Relaxed structures from a DFT study of the ligand transfer F* + SiHCl(CH3)2 → Cl* + SiHF(CH3)2, which hands Cl to a top Mg atom (originally bonded to 5 F) on MgF2(110)

They can include metastable forms and reference structures, such as a clean host or a free molecule. Learned potentials proposed many of the starting structures, and made any amorphous part.

A slab (C2ClF96H7Mg48Si), relaxed in r2SCAN+rVV10 with the first 40 atoms held:
155
Lattice="13.0206 0 0 6.5103 12.1487 0 0 0 27.5" pbc="T T F"
F 0.002 -0.001 6
F 6.512 -0.001 6
F 6.512 3.036 6
F 13.023 3.036 6
F 6.512 6.074 6
F 13.022 6.073 6
F 6.512 9.111 6
F 13.022 9.111 6
Mg 6.51 1.518 7.135
Mg 13.02 1.518 7.135
Mg 6.51 4.555 7.135
Mg 13.02 4.555 7.135
Mg 6.51 7.592 7.135
Mg 13.02 7.592 7.135
Mg 6.51 10.629 7.135
Mg 13.02 10.629 7.135
F 2.028 1.517 7.167
F 4.482 1.518 7.162
F 8.538 1.517 7.167
F 10.992 1.518 7.162
F 4.481 4.555 7.162
F 8.538 4.554 7.167
F 10.992 4.554 7.162
F 15.048 4.555 7.167
F 4.481 7.592 7.162
F 8.538 7.591 7.167
F 10.992 7.591 7.162
F 15.048 7.592 7.167
F 8.538 10.629 7.167
F 10.992 10.629 7.162
F 15.048 10.629 7.167
F 17.503 10.629 7.162
Mg 3.255 -0.001 7.346
Mg 9.765 -0.001 7.346
Mg 3.255 3.036 7.346
Mg 9.765 3.036 7.346
Mg 3.255 6.074 7.346
Mg 9.765 6.073 7.346
Mg 9.765 9.11 7.346
Mg 16.275 9.111 7.346
F 6.508 6.073 8.55
F 13.018 6.073 8.55
F 6.508 3.037 8.551
F 13.019 3.037 8.55
F 6.508 9.111 8.55
F 13.018 9.111 8.55
F 6.508 12.147 8.551
F 13.018 12.147 8.552
F 3.257 0.005 9.259
F 9.768 0 9.257
F 3.257 3.04 9.268
F 9.767 3.036 9.258
F 3.257 6.063 9.261
F 9.768 6.074 9.258
F 9.768 9.11 9.257
F 16.278 9.11 9.255
F 1.297 1.516 10.537
Mg 3.256 1.523 10.55
F 5.215 1.516 10.541
F 7.812 1.515 10.527
Mg 9.766 1.518 10.53
F 11.72 1.515 10.531
Mg 6.512 3.034 10.532
Mg 13.021 3.034 10.531
F 7.812 4.556 10.527
Mg 9.766 4.555 10.529
F 11.721 4.555 10.532
F 14.315 4.555 10.546
Mg 6.512 6.075 10.53
Mg 13.02 6.075 10.529
F 5.216 7.595 10.537
F 7.811 7.595 10.527
Mg 9.766 7.593 10.528
F 11.721 7.595 10.531
F 14.317 7.594 10.533
Mg 16.276 7.59 10.526
Mg 6.511 9.112 10.534
Mg 13.021 9.112 10.534
F 7.809 10.628 10.531
Mg 9.766 10.629 10.525
F 11.723 10.628 10.535
F 14.32 10.629 10.532
Mg 16.276 10.632 10.525
F 18.233 10.629 10.536
Mg 6.511 12.147 10.536
Mg 13.021 12.147 10.536
Mg 3.256 4.548 10.567
F 5.217 4.555 10.55
F 9.765 0.001 11.807
F 3.254 3.021 11.836
F 9.764 3.038 11.807
F 9.764 6.075 11.805
F 16.275 6.094 11.802
F 9.764 9.108 11.808
F 16.275 9.12 11.793
F 9.765 12.131 11.8
F 6.551 3.027 12.513
F 12.987 3.027 12.513
F 6.55 6.086 12.515
F 12.988 6.086 12.514
F 6.523 9.114 12.523
F 13.015 9.114 12.523
F 13.036 12.141 12.523
F 19.521 12.141 12.523
Mg 9.768 0.001 13.716
Mg 9.767 3.038 13.717
Mg 3.257 6.073 13.722
Mg 9.767 6.074 13.712
Mg 9.767 9.109 13.717
Mg 16.278 9.112 13.697
Mg 9.767 12.146 13.707
Mg 3.257 3.039 13.793
F 4.509 4.564 13.787
F 15.026 4.565 13.793
F 2.018 1.493 13.874
F 4.495 1.494 13.87
Mg 6.508 1.518 13.935
F 8.541 1.519 13.919
F 10.994 1.52 13.914
Mg 13.027 1.519 13.935
Mg 6.509 4.553 13.895
F 8.541 4.56 13.916
F 10.994 4.559 13.91
Mg 13.026 4.553 13.895
F 4.491 7.608 13.869
Mg 6.507 7.591 13.927
F 8.54 7.59 13.925
F 10.995 7.59 13.92
Mg 13.028 7.591 13.927
F 15.044 7.608 13.874
Mg 6.511 10.627 13.939
F 8.539 10.623 13.917
F 10.995 10.623 13.912
Mg 13.023 10.627 13.939
F 15.052 10.63 13.909
F 17.504 10.63 13.904
F 6.515 -0.001 15.08
F 13.013 -0.001 15.079
F 6.504 3.053 15.065
F 13.028 3.053 15.065
F 6.479 6.062 15.071
F 13.05 6.062 15.07
F 6.499 9.103 15.081
F 13.031 9.102 15.081
H 3.263 5.962 15.775
Cl 3.26 3.141 16.408
Si 3.257 5.152 17.029
H 5.678 5.262 17.248
H 13.855 5.26 17.229
C 4.839 5.465 17.915
C 14.69 5.466 17.902
H 4.894 6.514 18.216
H 14.631 6.517 18.197
H 4.924 4.84 18.805
H 14.598 4.847 18.795

A slab (C2ClF96H7Mg48Si), relaxed in r2SCAN+rVV10 with the first 40 atoms held:
155
Lattice="13.0206 0 0 6.5103 12.1487 0 0 0 27.5" pbc="T T F"
F 0.002 -0.001 6
F 6.512 -0.001 6
F 6.512 3.036 6
F 13.023 3.036 6
F 6.512 6.074 6
F 13.022 6.073 6
F 6.512 9.111 6
F 13.022 9.111 6
Mg 6.51 1.518 7.135
Mg 13.02 1.518 7.135
Mg 6.51 4.555 7.135
Mg 13.02 4.555 7.135
Mg 6.51 7.592 7.135
Mg 13.02 7.592 7.135
Mg 6.51 10.629 7.135
Mg 13.02 10.629 7.135
F 2.028 1.517 7.167
F 4.482 1.518 7.162
F 8.538 1.517 7.167
F 10.992 1.518 7.162
F 4.481 4.555 7.162
F 8.538 4.554 7.167
F 10.992 4.554 7.162
F 15.048 4.555 7.167
F 4.481 7.592 7.162
F 8.538 7.591 7.167
F 10.992 7.591 7.162
F 15.048 7.592 7.167
F 8.538 10.629 7.167
F 10.992 10.629 7.162
F 15.048 10.629 7.167
F 17.503 10.629 7.162
Mg 3.255 -0.001 7.346
Mg 9.765 -0.001 7.346
Mg 3.255 3.036 7.346
Mg 9.765 3.036 7.346
Mg 3.255 6.074 7.346
Mg 9.765 6.073 7.346
Mg 9.765 9.11 7.346
Mg 16.275 9.111 7.346
F 6.507 3.037 8.55
F 6.508 6.073 8.549
F 6.508 9.109 8.549
F 6.508 0 8.55
F 13.018 -0.001 8.55
F 13.018 3.037 8.551
F 13.018 6.074 8.55
F 13.018 9.11 8.55
F 3.258 0.008 9.259
F 9.768 0.001 9.257
F 3.258 3.039 9.27
F 9.767 3.037 9.258
F 3.259 6.063 9.264
F 9.767 6.074 9.258
F 9.768 9.109 9.256
F 16.279 9.108 9.256
F 1.297 1.517 10.538
F 5.215 1.517 10.544
F 7.811 1.517 10.526
Mg 9.766 1.519 10.531
F 11.72 1.516 10.531
Mg 6.511 3.035 10.529
Mg 13.021 3.036 10.532
F 7.811 4.556 10.526
Mg 9.766 4.555 10.528
F 11.72 4.557 10.53
F 14.316 4.556 10.543
Mg 6.512 6.075 10.526
Mg 13.021 6.074 10.532
F 5.216 7.593 10.539
F 7.811 7.593 10.526
Mg 9.766 7.592 10.528
F 11.721 7.594 10.533
F 14.318 7.593 10.533
Mg 16.277 7.588 10.531
Mg 6.512 9.112 10.53
Mg 13.022 9.111 10.533
F 7.809 10.627 10.525
Mg 9.766 10.628 10.521
F 11.724 10.627 10.533
F 14.32 10.629 10.526
Mg 16.276 10.631 10.523
F 18.232 10.628 10.532
Mg 6.511 12.147 10.533
Mg 13.021 12.147 10.534
Mg 3.256 1.525 10.557
Mg 3.255 4.548 10.569
F 5.217 4.556 10.55
F 9.76 0 11.805
F 3.256 3.03 11.845
F 9.763 3.04 11.808
F 9.762 6.074 11.806
F 16.274 6.089 11.813
F 9.763 9.107 11.806
F 16.272 9.12 11.793
F 9.764 12.126 11.796
F 6.548 3.034 12.512
F 12.991 3.034 12.51
F 6.55 6.082 12.512
F 12.994 6.084 12.517
F 6.53 9.115 12.516
F 13.018 9.115 12.521
F 13.045 12.14 12.519
F 19.519 12.136 12.516
Mg 9.764 0.003 13.715
Mg 9.774 3.039 13.718
Mg 9.771 6.075 13.714
Mg 16.271 6.077 13.738
Mg 9.77 9.109 13.716
Mg 16.28 9.117 13.698
Mg 9.768 12.142 13.702
F 2.013 1.484 13.841
F 4.501 1.488 13.834
Mg 3.254 3.029 13.809
F 4.499 4.564 13.839
F 15.034 4.566 13.831
F 4.496 7.61 13.848
Mg 6.506 1.518 13.925
F 8.541 1.526 13.92
F 10.992 1.517 13.901
Mg 13.024 1.515 13.923
Mg 6.509 4.556 13.887
F 8.541 4.56 13.922
F 10.996 4.564 13.913
Mg 13.028 4.553 13.912
Mg 6.512 7.595 13.913
F 8.541 7.587 13.923
F 10.997 7.589 13.916
Mg 13.028 7.595 13.926
F 15.048 7.614 13.883
Mg 6.512 10.63 13.935
F 8.541 10.62 13.914
F 10.997 10.623 13.904
Mg 13.023 10.632 13.938
F 15.052 10.632 13.912
F 17.504 10.632 13.9
F 6.514 0.005 15.075
F 13.014 0 15.072
F 13.013 3.039 15.057
F 6.497 3.054 15.063
F 6.461 6.065 15.065
F 13.073 6.071 15.071
F 6.499 9.102 15.071
F 13.023 9.109 15.076
H 4.253 6.123 15.845
H 15.44 5.923 16.027
Cl 3.131 2.791 16.403
C 3.398 5.987 16.517
H 6.09 4.121 17.092
H 16.39 6.872 17.158
Si 3.721 4.469 17.546
C 5.492 4.248 17.997
H 5.852 5.128 18.536
H 5.631 3.371 18.63
H 2.801 4.412 18.702

A slab (C2ClF96H7Mg48Si), relaxed in r2SCAN+rVV10 with the first 40 atoms held:
155
Lattice="13.0206 0 0 6.5103 12.1487 0 0 0 27.5" pbc="T T F"
F 0.002 -0.001 6
F 6.512 -0.001 6
F 6.512 3.036 6
F 13.023 3.036 6
F 6.512 6.074 6
F 13.022 6.073 6
F 6.512 9.111 6
F 13.022 9.111 6
Mg 6.51 1.518 7.135
Mg 13.02 1.518 7.135
Mg 6.51 4.555 7.135
Mg 13.02 4.555 7.135
Mg 6.51 7.592 7.135
Mg 13.02 7.592 7.135
Mg 6.51 10.629 7.135
Mg 13.02 10.629 7.135
F 2.028 1.517 7.167
F 4.482 1.518 7.162
F 8.538 1.517 7.167
F 10.992 1.518 7.162
F 4.481 4.555 7.162
F 8.538 4.554 7.167
F 10.992 4.554 7.162
F 15.048 4.555 7.167
F 4.481 7.592 7.162
F 8.538 7.591 7.167
F 10.992 7.591 7.162
F 15.048 7.592 7.167
F 8.538 10.629 7.167
F 10.992 10.629 7.162
F 15.048 10.629 7.167
F 17.503 10.629 7.162
Mg 3.255 -0.001 7.346
Mg 9.765 -0.001 7.346
Mg 3.255 3.036 7.346
Mg 9.765 3.036 7.346
Mg 3.255 6.074 7.346
Mg 9.765 6.073 7.346
Mg 9.765 9.11 7.346
Mg 16.275 9.111 7.346
F 6.509 -0.001 8.55
F 6.508 3.037 8.549
F 6.509 6.073 8.549
F 13.019 6.074 8.55
F 13.02 9.111 8.55
F 13.02 3.036 8.551
F 6.509 9.111 8.55
F 6.509 12.147 8.55
F 3.255 0.01 9.261
F 3.256 3.037 9.271
F 9.763 3.037 9.257
F 3.256 6.061 9.261
F 9.764 6.075 9.258
F 9.765 9.11 9.256
F 16.275 9.112 9.256
F 16.275 12.146 9.258
Mg -0.001 -0.001 10.533
F 1.296 1.517 10.545
F 5.214 1.517 10.54
F 7.809 1.516 10.529
Mg 9.765 1.517 10.528
F 11.719 1.515 10.526
Mg 6.509 3.035 10.527
Mg 13.018 3.036 10.533
F 5.215 4.556 10.544
F 7.809 4.556 10.531
Mg 9.765 4.556 10.528
F 11.719 4.557 10.527
F 14.317 4.554 10.546
Mg 6.509 6.076 10.527
Mg 13.02 6.074 10.532
F 5.213 7.594 10.529
F 7.81 7.594 10.531
Mg 9.765 7.593 10.53
F 11.72 7.594 10.53
F 14.318 7.594 10.531
Mg 16.275 7.591 10.52
Mg 6.51 9.112 10.534
Mg 13.02 9.11 10.533
F 7.808 10.628 10.534
Mg 9.765 10.631 10.522
F 11.723 10.627 10.53
F 14.319 10.628 10.534
Mg 16.275 10.629 10.531
F 18.23 10.628 10.532
Mg 13.019 12.146 10.531
Mg 3.254 1.527 10.562
Mg 3.255 4.545 10.565
F 9.764 0 11.807
F 9.765 3.036 11.803
F 9.763 6.074 11.805
F 16.279 6.094 11.798
F 9.765 9.111 11.804
F 16.278 9.11 11.803
F 9.772 12.13 11.8
F 3.264 3.033 11.854
F 6.534 3.031 12.509
F 12.981 3.035 12.511
F 6.527 6.087 12.513
F 12.996 6.086 12.514
F 6.508 9.107 12.523
F 13.017 9.113 12.521
F 13.028 12.141 12.517
F 19.509 12.136 12.517
Mg 3.249 0 13.707
Mg 9.771 3.036 13.711
Mg 9.766 6.075 13.714
Mg 16.269 6.072 13.706
Mg 9.764 9.113 13.714
Mg 16.275 9.108 13.712
Mg 16.273 12.147 13.717
F 2.009 1.493 13.833
Mg 3.251 3.038 13.827
F 4.497 4.582 13.845
F 15.027 4.581 13.824
F 4.493 1.493 13.884
Mg 6.505 1.515 13.913
F 8.537 1.523 13.908
F 10.989 1.515 13.911
Mg 13.023 1.515 13.922
Mg 6.506 4.558 13.885
F 8.537 4.553 13.901
F 10.989 4.558 13.91
Mg 13.021 4.557 13.918
F 4.482 7.591 13.912
Mg 6.508 7.59 13.936
F 8.537 7.591 13.912
F 10.989 7.596 13.908
Mg 13.018 7.593 13.933
F 15.045 7.596 13.902
Mg 6.507 10.628 13.934
F 8.534 10.625 13.904
F 10.991 10.63 13.914
Mg 13.019 10.629 13.932
F 15.047 10.627 13.903
F 17.499 10.626 13.911
F 6.531 0.005 15.071
F 13.017 -0.001 15.071
F 6.492 3.048 15.054
F 13.028 3.038 15.057
F 6.512 6.054 15.07
F 13.016 6.072 15.068
F 6.509 9.108 15.077
F 13.019 9.112 15.074
Cl 3.023 3.164 16.408
H 5.356 1.529 16.901
H 5.979 4.628 16.959
Si 4.689 2.625 17.629
C 5.707 4.142 17.895
H 6.631 3.867 18.412
H 5.169 4.855 18.524
H 3.251 1.158 19.007
C 3.902 2.013 19.193
H 3.31 2.796 19.67
H 4.677 1.7 19.897

A slab (ClF95Mg48), relaxed in r2SCAN+rVV10 with the first 40 atoms held:
144
Lattice="13.0206 0 0 6.5103 12.1487 0 0 0 27.5" pbc="T T F"
F 0.002 -0.001 6
F 6.512 -0.001 6
F 6.512 3.036 6
F 13.023 3.036 6
F 6.512 6.074 6
F 13.022 6.073 6
F 6.512 9.111 6
F 13.022 9.111 6
Mg 6.51 1.518 7.135
Mg 13.02 1.518 7.135
Mg 6.51 4.555 7.135
Mg 13.02 4.555 7.135
Mg 6.51 7.592 7.135
Mg 13.02 7.592 7.135
Mg 6.51 10.629 7.135
Mg 13.02 10.629 7.135
F 2.028 1.517 7.167
F 4.482 1.518 7.162
F 8.538 1.517 7.167
F 10.992 1.518 7.162
F 4.481 4.555 7.162
F 8.538 4.554 7.167
F 10.992 4.554 7.162
F 15.048 4.555 7.167
F 4.481 7.592 7.162
F 8.538 7.591 7.167
F 10.992 7.591 7.162
F 15.048 7.592 7.167
F 8.538 10.629 7.167
F 10.992 10.629 7.162
F 15.048 10.629 7.167
F 17.503 10.629 7.162
Mg 3.255 -0.001 7.346
Mg 9.765 -0.001 7.346
Mg 3.255 3.036 7.346
Mg 9.765 3.036 7.346
Mg 3.255 6.074 7.346
Mg 9.765 6.073 7.346
Mg 9.765 9.11 7.346
Mg 16.275 9.111 7.346
F 6.508 0 8.549
F 6.509 3.036 8.55
F 6.508 6.073 8.549
F 6.509 9.111 8.546
F 13.019 9.11 8.547
F 13.019 0.003 8.551
F 13.019 3.036 8.566
F 13.019 6.069 8.551
F 3.246 0.003 9.259
F 9.772 0.003 9.259
F 3.245 3.036 9.261
F 9.772 3.036 9.261
F 9.772 6.069 9.259
F 16.266 6.069 9.259
F 9.764 9.11 9.256
F 16.274 9.111 9.256
Mg 6.508 0.002 10.531
Mg 3.254 1.519 10.538
F 5.21 1.52 10.528
F 7.808 1.519 10.531
Mg 9.764 1.519 10.538
Mg 6.509 3.036 10.534
Mg 3.254 4.554 10.538
F 5.21 4.553 10.528
F 7.808 4.554 10.531
Mg 9.764 4.554 10.538
Mg 6.508 6.071 10.531
Mg 13.018 6.077 10.529
F 5.21 7.589 10.523
F 7.808 7.589 10.526
Mg 9.764 7.592 10.53
F 11.721 7.595 10.526
F 14.317 7.594 10.529
Mg 16.275 7.592 10.53
Mg 6.509 9.107 10.526
Mg 13.019 9.115 10.526
F 7.807 10.627 10.529
Mg 9.764 10.629 10.53
F 11.72 10.632 10.523
F 14.318 10.633 10.526
Mg 16.274 10.629 10.53
F 18.231 10.626 10.526
Mg 6.508 12.144 10.529
F 1.294 1.521 10.562
F 11.724 1.523 10.559
Mg 13.019 3.036 10.567
F 11.724 4.55 10.559
F 14.314 4.551 10.562
F 3.26 3.036 11.812
F 9.758 3.036 11.812
F 3.265 6.077 11.804
F 9.76 6.077 11.804
F 9.764 9.11 11.801
F 16.274 9.111 11.801
F 9.775 12.144 11.803
F 16.27 12.144 11.804
F 6.502 0.008 12.514
F 6.505 3.036 12.517
F 6.502 6.064 12.514
F 13.012 6.097 12.507
F 6.506 9.092 12.506
F 13.016 9.129 12.506
F 6.502 12.125 12.507
F 13.015 3.036 12.608
Mg 3.234 3.036 13.729
Mg 9.772 3.036 13.73
Mg 3.257 6.078 13.717
Mg 9.763 6.078 13.717
Mg 9.758 9.11 13.715
Mg 16.269 9.111 13.715
Mg 9.767 12.143 13.717
Mg 16.273 12.143 13.717
F 2.014 1.5 13.855
F 4.471 1.522 13.914
Mg 6.506 1.524 13.935
F 8.542 1.518 13.906
F 10.999 1.505 13.868
Mg 13.017 1.451 13.931
Mg 6.506 4.548 13.935
F 4.471 4.55 13.914
F 8.542 4.554 13.906
F 10.999 4.567 13.868
Mg 13.017 4.622 13.931
F 15.035 4.572 13.855
F 4.479 7.593 13.9
Mg 6.507 7.575 13.929
F 8.533 7.589 13.892
F 10.988 7.601 13.887
Mg 13.017 7.632 13.913
F 15.045 7.598 13.879
Mg 6.506 10.589 13.913
F 8.535 10.623 13.879
F 10.99 10.628 13.899
Mg 13.017 10.646 13.929
F 15.043 10.632 13.892
F 17.499 10.62 13.887
F 6.506 0.008 15.067
F 6.515 3.036 15.072
F 6.505 6.065 15.067
F 13.016 6.138 15.056
F 6.514 9.088 15.062
F 13.024 9.134 15.062
F 6.505 12.083 15.056
Cl 13.031 3.036 15.72
